Relaxed structures from a DFT study of one Co atom on free-standing monolayer 1H-WSe2 with one Se vacancy in the upper face

They can include metastable forms and reference structures, such as a clean host or a free molecule. Learned potentials proposed many of the starting structures, and made any amorphous part.

A slab (CoSe53W27, net moment 3 μB), relaxed in r2SCAN+rVV10:
81
Lattice="14.8463 8.5715 0 -14.8463 8.5715 0 0 0 17" pbc="T T F"
Se -0.026 0.023 6.766
Se -1.684 2.876 6.834
Se 1.633 2.876 6.833
Se -11.543 8.58 6.814
Se 11.492 8.58 6.815
Se -1.671 14.297 6.845
Se 1.62 14.296 6.845
Se -4.978 2.872 6.885
Se 4.926 2.872 6.885
Se -6.617 5.728 6.894
Se -3.324 5.727 6.895
Se -0.026 5.727 6.894
Se 3.272 5.727 6.895
Se 6.565 5.728 6.894
Se 9.86 5.72 6.88
Se -8.264 8.585 6.888
Se -4.967 8.585 6.906
Se -1.673 8.586 6.905
Se 1.622 8.586 6.905
Se 4.916 8.584 6.906
Se 8.212 8.585 6.888
Se -6.622 11.438 6.894
Se -3.318 11.442 6.898
Se -0.026 11.445 6.899
Se 3.267 11.441 6.898
Se 6.571 11.438 6.894
Se 4.935 14.291 6.88
W -13.219 9.5 8.448
W 13.168 9.5 8.448
W -3.315 3.807 8.544
W -0.026 3.784 8.521
W 3.264 3.807 8.544
W -11.582 6.696 8.513
W 11.531 6.696 8.513
W -9.935 9.53 8.538
W 9.883 9.53 8.538
W -0.025 15.327 8.474
W 6.573 3.821 8.557
W -8.272 6.681 8.553
W -4.969 6.674 8.566
W -1.675 6.672 8.564
W 1.624 6.672 8.564
W 4.918 6.674 8.566
W 8.221 6.681 8.553
W -6.625 9.537 8.564
W -3.319 9.542 8.571
W -0.026 9.54 8.57
W 3.268 9.542 8.57
W 6.573 9.537 8.564
W -4.971 12.395 8.556
W -1.67 12.418 8.551
W 1.618 12.418 8.551
W 4.92 12.395 8.556
W 8.221 12.393 8.557
Co -0.024 0.038 10.124
Se -1.644 2.787 10.179
Se 1.593 2.786 10.178
Se 4.914 2.86 10.21
Se -9.943 5.742 10.202
Se -6.628 5.725 10.225
Se -3.317 5.703 10.225
Se -0.026 5.686 10.209
Se 3.265 5.703 10.225
Se 6.576 5.725 10.225
Se 9.892 5.742 10.202
Se -11.63 8.577 10.184
Se -8.29 8.585 10.218
Se -4.973 8.584 10.231
Se -1.672 8.579 10.234
Se 1.621 8.579 10.234
Se 4.922 8.583 10.231
Se 8.239 8.585 10.218
Se 11.579 8.577 10.184
Se -6.622 11.445 10.226
Se 6.571 11.445 10.226
Se 9.881 11.431 10.21
Se -3.314 11.463 10.226
Se -0.026 11.465 10.222
Se 3.262 11.462 10.226
Se -1.645 14.384 10.182
Se 1.594 14.383 10.182

A slab (CoSe53W27, net moment 3 μB), relaxed in r2SCAN+rVV10:
81
Lattice="14.8463 8.5715 0 -14.8463 8.5715 0 0 0 17" pbc="T T F"
Se 0.008 0.018 6.766
Se -1.655 2.878 6.844
Se 1.661 2.908 6.815
Se -11.538 8.599 6.834
Se 11.546 8.599 6.844
Se -1.668 14.285 6.815
Se 1.65 14.298 6.834
Se -4.948 2.878 6.898
Se 4.952 2.882 6.886
Se -9.899 5.737 6.895
Se -6.599 5.735 6.905
Se -3.304 5.731 6.898
Se 3.304 5.745 6.889
Se 6.596 5.741 6.895
Se 9.884 5.731 6.88
Se -0.001 5.751 6.879
Se -8.25 8.593 6.895
Se -4.953 8.588 6.906
Se -1.654 8.594 6.894
Se 1.653 8.601 6.894
Se 4.951 8.6 6.906
Se 8.25 8.6 6.898
Se -6.602 11.445 6.894
Se -3.304 11.442 6.889
Se 0 11.448 6.885
Se 3.299 11.453 6.895
Se 6.599 11.453 6.905
W 1.619 0.996 8.448
W -0.034 15.277 8.448
W -1.586 0.938 8.473
W 0.009 3.816 8.512
W 3.287 3.826 8.538
W -11.581 6.709 8.522
W 11.565 6.689 8.513
W -9.916 9.546 8.544
W -1.651 12.417 8.538
W 1.64 12.42 8.544
W -6.596 3.83 8.57
W -3.282 3.815 8.551
W 6.597 3.834 8.558
W -8.255 6.693 8.564
W -4.948 6.682 8.571
W -1.651 6.686 8.556
W 1.65 6.69 8.553
W 4.948 6.689 8.564
W 8.25 6.692 8.557
W -6.607 9.545 8.567
W -3.3 9.547 8.564
W -0.003 9.547 8.557
W 6.604 9.549 8.571
W 9.92 9.54 8.551
W 3.296 9.554 8.567
W -4.949 12.402 8.553
W 4.941 12.408 8.564
Co 0.019 0.011 10.124
Se -1.592 2.812 10.181
Se 1.614 2.834 10.184
Se -4.93 2.869 10.222
Se 4.934 2.877 10.211
Se -6.605 5.737 10.234
Se -3.287 5.717 10.225
Se 0.002 5.712 10.202
Se 3.291 5.723 10.218
Se 6.602 5.737 10.226
Se 9.92 5.747 10.203
Se -9.934 5.758 10.21
Se -11.636 8.609 10.179
Se -8.274 8.599 10.226
Se -4.951 8.594 10.231
Se -1.648 8.59 10.226
Se 1.645 8.592 10.225
Se 4.948 8.596 10.231
Se 8.271 8.594 10.226
Se 11.635 8.578 10.181
Se -6.599 11.456 10.226
Se -3.291 11.465 10.218
Se -0.005 11.465 10.21
Se 3.281 11.471 10.226
Se 6.595 11.457 10.234
Se -1.628 14.362 10.184
Se 1.592 14.378 10.179

A slab (CoSe53W27, net moment 1 μB), relaxed in r2SCAN+rVV10:
81
Lattice="14.8463 8.5715 0 -14.8463 8.5715 0 0 0 17" pbc="T T F"
Co 0.056 2.033 6.02
Se 14.804 8.576 7.383
Se 1.642 2.793 7.636
Se -1.664 2.878 7.551
Se -6.604 5.724 7.637
Se -3.313 5.737 7.63
Se 0.002 5.72 7.623
Se 3.299 5.713 7.637
Se -11.571 8.585 7.589
Se -8.262 8.581 7.644
Se -1.656 8.576 7.649
Se 8.242 8.568 7.631
Se 11.525 8.574 7.555
Se -9.891 11.427 7.639
Se -3.298 11.432 7.641
Se -0.004 11.417 7.633
Se 3.295 11.415 7.634
Se 6.592 11.421 7.636
Se 9.873 11.435 7.611
Se -4.949 14.279 7.622
Se -1.619 14.283 7.598
Se 1.648 14.255 7.559
Se 4.958 14.276 7.61
Se 6.597 5.711 7.65
Se -4.957 8.584 7.654
Se 1.649 8.567 7.65
Se 4.946 8.564 7.651
Se -6.6 11.429 7.652
W -1.591 0.941 9.141
W 11.575 6.691 9.243
W -13.33 9.361 9.213
W 3.276 15.234 9.239
W 0.087 15.354 9.168
W -6.604 3.811 9.294
W -3.311 3.805 9.265
W -0.024 3.792 9.264
W 3.302 3.799 9.288
W -8.264 6.668 9.297
W -4.955 6.671 9.308
W -1.649 6.657 9.299
W 1.645 6.65 9.306
W 4.941 6.658 9.315
W 8.261 6.668 9.3
W -9.939 9.522 9.294
W -6.613 9.526 9.318
W -3.302 9.535 9.317
W -0.001 9.524 9.311
W 3.297 9.523 9.313
W 6.603 9.52 9.307
W 9.916 9.531 9.268
W -8.253 12.376 9.314
W -4.941 12.39 9.307
W -1.635 12.395 9.287
W 1.641 12.393 9.282
W 4.941 12.382 9.293
Se 1.587 2.726 10.885
Se -1.627 2.768 10.896
Se -4.937 2.852 10.945
Se 9.946 5.743 10.946
Se -11.671 8.538 10.925
Se 11.664 8.593 10.882
Se 4.912 14.298 10.942
Se -1.553 14.402 10.877
Se 1.608 14.37 10.913
Se 4.922 2.845 10.969
Se -6.612 5.714 10.965
Se -3.298 5.687 10.957
Se -0.006 5.671 10.956
Se 3.285 5.682 10.975
Se 6.608 5.716 10.973
Se -8.29 8.57 10.967
Se -4.955 8.574 10.98
Se -1.651 8.564 10.973
Se 1.646 8.561 10.975
Se 4.951 8.569 10.977
Se 8.283 8.577 10.958
Se -6.595 11.436 10.979
Se 0.001 11.45 10.963
Se 3.284 11.449 10.963
Se 6.594 11.433 10.963
Se -3.28 11.46 10.973

A slab (CoSe53W27, net moment 3 μB), relaxed in r2SCAN+rVV10:
81
Lattice="14.8463 8.5715 0 -14.8463 8.5715 0 0 0 17" pbc="T T F"
Co 13.143 9.552 6.24
Se -14.7 8.489 7.061
Se 1.695 2.881 7.297
Se -1.643 2.987 7.262
Se 11.434 8.499 7.261
Se -1.646 14.235 7.299
Se -4.967 2.867 7.375
Se -9.903 5.716 7.398
Se -6.607 5.72 7.425
Se -3.316 5.731 7.404
Se 3.313 5.731 7.408
Se 6.592 5.716 7.417
Se 0.019 5.762 7.372
Se -11.534 8.599 7.352
Se -8.249 8.571 7.417
Se -4.958 8.568 7.432
Se -1.654 8.575 7.418
Se 1.658 8.586 7.423
Se 4.945 8.58 7.432
Se 8.223 8.577 7.403
Se -9.88 11.434 7.399
Se -6.607 11.412 7.422
Se -3.306 11.408 7.409
Se 0.003 11.411 7.401
Se 3.297 11.43 7.418
Se 6.587 11.433 7.425
Se -4.982 14.244 7.371
Se 1.629 14.262 7.356
W 1.522 0.975 8.901
W 13.38 9.41 8.867
W -0.087 15.343 8.905
W -3.305 3.782 9.027
W 0.048 3.801 8.975
W 3.294 3.797 9.043
W -11.589 6.691 9.015
W 9.917 9.54 9.028
W -1.642 12.392 9.044
W -3.272 15.201 8.974
W -6.593 3.805 9.075
W 6.596 3.81 9.082
W -8.269 6.67 9.082
W -4.95 6.661 9.091
W -1.645 6.653 9.063
W 1.653 6.669 9.072
W 4.95 6.67 9.089
W 8.261 6.668 9.062
W -9.916 9.534 9.058
W -6.611 9.516 9.096
W -3.301 9.52 9.09
W -0.002 9.525 9.084
W 3.298 9.538 9.097
W 6.601 9.527 9.091
W -4.95 12.375 9.071
W 1.63 12.391 9.06
W 4.935 12.397 9.083
Se -1.558 2.706 10.579
Se -11.702 8.606 10.638
Se 11.72 8.564 10.582
Se 1.541 14.404 10.638
Se -4.914 2.837 10.72
Se 1.592 2.775 10.659
Se 4.926 2.853 10.733
Se -9.96 5.75 10.724
Se -6.611 5.708 10.747
Se -3.278 5.665 10.726
Se 0.004 5.662 10.703
Se 3.289 5.689 10.735
Se 6.615 5.721 10.743
Se -8.29 8.573 10.749
Se -1.648 8.553 10.744
Se 8.299 8.576 10.725
Se -3.283 11.45 10.735
Se 6.597 11.441 10.747
Se -0.009 11.451 10.735
Se -4.904 14.307 10.703
Se -1.611 14.378 10.66
Se -4.951 8.565 10.76
Se 1.646 8.567 10.751
Se 4.952 8.576 10.76
Se -6.598 11.433 10.75
Se 3.276 11.464 10.75

A slab (CoSe53W27, net moment 1 μB), relaxed in r2SCAN+rVV10:
81
Lattice="14.8463 8.5715 0 -14.8463 8.5715 0 0 0 17" pbc="T T F"
Co -0.064 2.032 6.019
Se -14.808 8.578 7.388
Se -1.646 2.793 7.636
Se 1.661 2.877 7.552
Se -3.303 5.713 7.638
Se -0.005 5.719 7.624
Se 3.309 5.736 7.632
Se 6.6 5.723 7.639
Se -11.529 8.574 7.557
Se -8.245 8.568 7.633
Se 8.259 8.58 7.646
Se 11.567 8.584 7.591
Se -9.877 11.434 7.614
Se -6.595 11.42 7.638
Se -3.298 11.416 7.636
Se 0.001 11.417 7.634
Se 3.294 11.432 7.643
Se 9.887 11.427 7.64
Se -4.962 14.275 7.612
Se -1.651 14.256 7.562
Se 1.615 14.283 7.6
Se 4.945 14.279 7.624
Se -6.6 5.71 7.651
Se -4.949 8.564 7.652
Se -1.652 8.567 7.651
Se 1.652 8.576 7.65
Se 4.953 8.584 7.655
Se 6.596 11.428 7.653
W 1.59 0.94 9.145
W -11.579 6.691 9.245
W 13.322 9.362 9.216
W -3.281 15.234 9.242
W -0.092 15.355 9.172
W -3.305 3.799 9.289
W 0.02 3.792 9.265
W 3.307 3.804 9.267
W 6.601 3.81 9.296
W -1.649 6.65 9.306
W -8.264 6.667 9.301
W -4.944 6.657 9.316
W 1.646 6.657 9.3
W 4.951 6.67 9.309
W 8.26 6.667 9.299
W -9.919 9.53 9.27
W -6.606 9.519 9.309
W -3.301 9.523 9.315
W -0.003 9.524 9.312
W 3.298 9.534 9.318
W 6.609 9.526 9.319
W 9.935 9.521 9.295
W -4.944 12.382 9.295
W -1.645 12.394 9.284
W 1.632 12.395 9.289
W 4.937 12.389 9.308
W 8.249 12.375 9.315
Se -1.591 2.727 10.886
Se 1.623 2.768 10.898
Se 4.933 2.852 10.947
Se -9.949 5.743 10.948
Se 11.666 8.538 10.928
Se -11.666 8.593 10.885
Se -4.916 14.297 10.944
Se -1.612 14.37 10.916
Se 1.549 14.402 10.879
Se -4.926 2.845 10.97
Se -6.611 5.715 10.975
Se -3.288 5.682 10.976
Se 0.003 5.671 10.956
Se 3.294 5.687 10.959
Se 6.607 5.714 10.967
Se -8.286 8.576 10.96
Se -4.954 8.568 10.978
Se -1.65 8.561 10.976
Se 1.647 8.563 10.975
Se 4.951 8.574 10.981
Se 8.285 8.57 10.969
Se -6.597 11.432 10.965
Se -3.288 11.448 10.965
Se -0.005 11.449 10.965
Se 6.592 11.436 10.98
Se 3.277 11.459 10.975

A slab (CoSe53W27, net moment 3 μB), relaxed in r2SCAN+rVV10:
81
Lattice="14.8463 8.5715 0 -14.8463 8.5715 0 0 0 17" pbc="T T F"
Se -1.663 2.885 6.814
Se 1.653 2.856 6.843
Se -11.547 8.575 6.842
Se 11.535 8.575 6.832
Se 14.837 8.566 6.764
Se -1.653 14.274 6.832
Se 1.667 14.261 6.813
Se -4.954 2.859 6.886
Se 4.945 2.856 6.899
Se -9.885 5.707 6.88
Se -6.597 5.718 6.896
Se -3.307 5.723 6.89
Se -0.001 5.729 6.88
Se 3.302 5.71 6.898
Se 6.597 5.712 6.906
Se 9.895 5.714 6.895
Se -8.252 8.577 6.898
Se -4.954 8.577 6.908
Se -1.655 8.578 6.896
Se 1.652 8.571 6.896
Se 4.951 8.565 6.908
Se 8.247 8.57 6.896
Se -6.602 11.429 6.906
Se -3.302 11.429 6.896
Se -0.002 11.424 6.886
Se 3.303 11.419 6.89
Se 6.601 11.422 6.896
W -1.621 0.973 8.447
W 0.032 15.253 8.446
W 1.585 0.915 8.471
W -3.288 3.803 8.538
W -0.011 3.793 8.512
W 11.578 6.685 8.52
W 9.914 9.522 8.544
W -1.643 12.396 8.544
W 1.649 12.394 8.538
W 3.279 15.237 8.512
W -6.599 3.811 8.559
W 3.28 3.793 8.551
W 6.594 3.807 8.571
W -8.252 6.669 8.558
W -4.95 6.666 8.566
W -1.653 6.667 8.554
W 1.649 6.663 8.557
W 4.946 6.659 8.572
W 8.252 6.67 8.565
W -9.923 9.516 8.551
W -6.607 9.526 8.572
W -3.298 9.531 8.568
W 0 9.523 8.559
W 3.297 9.524 8.566
W 6.605 9.522 8.568
W -4.944 12.384 8.565
W 4.948 12.379 8.554
Co -0.02 17.127 10.121
Se -1.615 2.81 10.183
Se 1.59 2.789 10.179
Se 4.927 2.845 10.222
Se -4.936 2.854 10.211
Se -6.604 5.714 10.228
Se -3.292 5.699 10.219
Se -0.004 5.689 10.202
Se 3.285 5.693 10.226
Se 6.603 5.714 10.236
Se 9.932 5.735 10.21
Se -11.637 8.554 10.18
Se -8.274 8.571 10.227
Se -4.95 8.573 10.233
Se -1.647 8.569 10.227
Se 1.646 8.567 10.227
Se 4.949 8.571 10.233
Se 8.272 8.576 10.227
Se 11.634 8.586 10.177
Se -6.597 11.434 10.236
Se -3.284 11.448 10.227
Se 0.003 11.442 10.21
Se 3.289 11.443 10.219
Se 6.597 11.433 10.227
Se 1.625 14.34 10.183
Se 4.924 14.296 10.203
Se -1.594 14.354 10.177

A slab (CoSe53W27, net moment 3 μB), relaxed in r2SCAN+rVV10:
81
Lattice="14.8463 8.5715 0 -14.8463 8.5715 0 0 0 17" pbc="T T F"
Se -0.101 0.057 6.617
Se -11.396 8.94 6.671
Se 1.42 13.974 6.684
Se 1.641 3.03 6.831
Se -1.797 14.207 6.834
Se -1.691 2.873 6.93
Se 11.513 8.598 6.931
Se 5.06 14.216 6.912
Se -4.956 2.86 7.011
Se 4.991 2.948 6.994
Se -6.562 5.706 7.032
Se -3.301 5.718 7.029
Se 6.596 5.738 7.043
Se 9.842 5.7 7.001
Se -0.017 5.771 7.002
Se 3.309 5.765 7.022
Se -8.192 8.57 6.988
Se -4.941 8.564 7.047
Se -1.671 8.562 7.044
Se 1.647 8.573 7.041
Se 4.959 8.567 7.049
Se 8.244 8.57 7.03
Se -0.054 11.348 6.998
Se -6.601 11.429 7.039
Se -3.336 11.394 7.022
Se 3.328 11.377 6.993
Se 6.623 11.398 7.033
Co -12.959 7.49 7.24
W 1.547 1.093 8.338
W -0.169 15.26 8.344
W -1.545 0.892 8.484
W 3.418 15.155 8.503
W -0.01 3.806 8.591
W 3.268 3.822 8.634
W 11.547 6.675 8.591
W -9.863 9.563 8.595
W 1.635 12.33 8.603
W -1.674 12.401 8.636
W -6.584 3.8 8.695
W -3.294 3.789 8.665
W 6.603 3.834 8.702
W -8.25 6.657 8.658
W -4.934 6.66 8.71
W -1.658 6.661 8.702
W 1.643 6.668 8.694
W 4.949 6.673 8.717
W 8.25 6.675 8.702
W -6.598 9.518 8.699
W -3.305 9.52 8.716
W -0.019 9.506 8.704
W 3.304 9.523 8.703
W 6.612 9.512 8.712
W 9.918 9.528 8.665
W -4.953 12.385 8.692
W 4.957 12.382 8.662
Se -11.684 8.577 10.045
Se 1.573 14.396 10.058
Se -1.579 2.725 10.238
Se 1.583 2.757 10.235
Se 11.697 8.575 10.238
Se -1.596 14.393 10.237
Se 4.912 2.842 10.31
Se -0.004 5.659 10.33
Se 9.944 5.744 10.329
Se -8.299 8.571 10.32
Se -0.007 11.465 10.314
Se 3.275 11.468 10.326
Se -4.922 2.841 10.351
Se -9.891 5.71 10.357
Se -6.608 5.715 10.35
Se -3.285 5.671 10.366
Se 3.28 5.683 10.352
Se 6.605 5.722 10.381
Se -4.957 8.566 10.381
Se -1.655 8.561 10.382
Se 1.645 8.568 10.369
Se 4.95 8.578 10.383
Se 8.294 8.578 10.366
Se -6.599 11.432 10.366
Se 6.595 11.434 10.353
Se -3.283 11.46 10.352

A slab (CoSe53W27, net moment 1 μB), relaxed in r2SCAN+rVV10:
81
Lattice="14.8463 8.5715 0 -14.8463 8.5715 0 0 0 17" pbc="T T F"
Se 1.638 2.84 6.845
Se -1.677 2.87 6.815
Se -11.563 8.561 6.845
Se 11.522 8.561 6.834
Se 1.652 14.247 6.814
Se -1.667 14.261 6.833
Se -0.025 17.123 6.766
Se -6.612 5.703 6.894
Se -3.321 5.708 6.888
Se -0.015 5.713 6.88
Se 3.287 5.694 6.898
Se 6.583 5.697 6.905
Se -8.267 8.563 6.898
Se -4.968 8.563 6.906
Se -1.669 8.563 6.894
Se 1.638 8.557 6.894
Se 4.937 8.551 6.906
Se 8.233 8.556 6.895
Se -9.916 11.412 6.899
Se -6.616 11.415 6.905
Se -3.316 11.415 6.895
Se -0.016 11.41 6.886
Se 3.288 11.405 6.888
Se 6.586 11.408 6.894
Se 9.878 11.416 6.886
Se -4.964 14.271 6.894
Se 4.945 14.265 6.88
W -1.634 0.959 8.448
W 0.018 15.239 8.448
W -3.303 3.788 8.538
W -0.026 3.779 8.513
W -13.278 9.472 8.474
W 9.9 9.508 8.544
W -1.657 12.383 8.544
W 1.634 12.38 8.538
W -3.282 15.243 8.521
W 3.264 15.223 8.513
W 3.265 3.778 8.551
W 1.634 6.649 8.557
W 4.932 6.645 8.571
W -8.266 6.654 8.557
W -4.964 6.652 8.564
W -1.667 6.653 8.553
W 8.238 6.656 8.564
W -9.937 9.502 8.551
W -6.621 9.512 8.571
W -3.312 9.517 8.566
W -0.014 9.509 8.557
W 3.283 9.509 8.564
W 6.59 9.508 8.566
W -8.267 12.365 8.57
W -4.958 12.37 8.564
W 4.933 12.364 8.553
W 8.233 12.368 8.558
Co -0.038 17.115 10.124
Se -1.63 2.796 10.184
Se 1.575 2.775 10.182
Se -6.618 5.7 10.226
Se -3.307 5.685 10.218
Se -0.019 5.675 10.202
Se 3.271 5.679 10.226
Se 6.589 5.699 10.234
Se -11.651 8.54 10.182
Se -8.287 8.556 10.226
Se -4.964 8.559 10.231
Se -1.662 8.555 10.225
Se 1.632 8.553 10.226
Se 4.935 8.556 10.231
Se 8.257 8.562 10.225
Se 11.619 8.572 10.179
Se -9.933 11.403 10.222
Se -6.611 11.419 10.234
Se -3.298 11.433 10.225
Se -0.011 11.427 10.21
Se 3.275 11.428 10.218
Se 6.583 11.418 10.225
Se 9.896 11.411 10.21
Se -4.929 14.292 10.209
Se -1.609 14.34 10.179
Se 1.611 14.324 10.184
Se 4.91 14.281 10.202

A slab (CoSe53W27, net moment 3 μB), relaxed in r2SCAN+rVV10:
81
Lattice="14.8463 8.5715 0 -14.8463 8.5715 0 0 0 17" pbc="T T F"
Se 0.178 0.269 6.609
Se -2.008 13.889 6.583
Se 11.468 8.64 6.776
Se -1.653 2.985 6.858
Se 9.712 5.626 6.899
Se -4.966 2.893 6.988
Se 1.725 2.899 6.993
Se -9.854 5.716 7.031
Se -3.308 5.743 7.041
Se 0.016 5.751 7.023
Se -11.481 8.606 7.01
Se 1.661 8.567 7.047
Se 8.202 8.563 6.991
Se -3.388 11.307 7.008
Se 0.025 11.388 6.982
Se 3.311 11.433 7.034
Se 6.597 11.431 7.04
Se 1.69 14.318 6.964
Se -6.594 5.723 7.06
Se 3.304 5.722 7.063
Se 6.542 5.698 7.059
Se -4.974 8.544 7.077
Se -8.244 8.569 7.079
Se -1.656 8.562 7.053
Se 4.937 8.568 7.053
Se -9.889 11.432 7.071
Se -6.651 11.38 7.062
Co -1.422 15.921 7.186
W -1.525 1.053 8.375
W -3.439 15.148 8.43
W -3.27 3.791 8.646
W 0.011 3.789 8.622
W -13.248 9.491 8.575
W 9.904 9.524 8.594
W -1.672 12.318 8.572
W 0.263 15.534 8.569
W -6.588 3.804 8.699
W 3.309 3.814 8.727
W 6.585 3.805 8.74
W -11.516 6.683 8.669
W -8.242 6.66 8.734
W -4.948 6.65 8.738
W -1.643 6.656 8.708
W 1.652 6.668 8.72
W 4.932 6.675 8.736
W 8.232 6.656 8.671
W -9.897 9.534 8.737
W -3.316 9.491 8.73
W 0.007 9.528 8.697
W 3.298 9.533 8.713
W 6.6 9.521 8.698
W -4.983 12.372 8.668
W 1.631 12.421 8.651
W 4.953 12.394 8.705
W -6.607 9.503 8.754
Se -1.565 14.41 10.014
Se 11.704 8.529 10.056
Se -1.585 2.728 10.252
Se 1.594 2.762 10.308
Se 0.001 5.659 10.349
Se -11.651 8.578 10.329
Se 8.31 8.577 10.317
Se 9.943 11.375 10.311
Se -3.282 11.464 10.325
Se -0.031 11.483 10.309
Se 3.264 11.467 10.345
Se -4.915 14.302 10.303
Se 1.646 14.357 10.342
Se 4.938 2.859 10.414
Se -9.91 5.721 10.377
Se -6.591 5.684 10.395
Se -3.274 5.657 10.364
Se 3.283 5.711 10.404
Se 6.61 5.733 10.384
Se -8.267 8.559 10.416
Se -4.945 8.552 10.417
Se -1.632 8.564 10.379
Se 1.645 8.584 10.379
Se 4.954 8.593 10.386
Se -6.588 11.435 10.391
Se 6.606 11.424 10.365
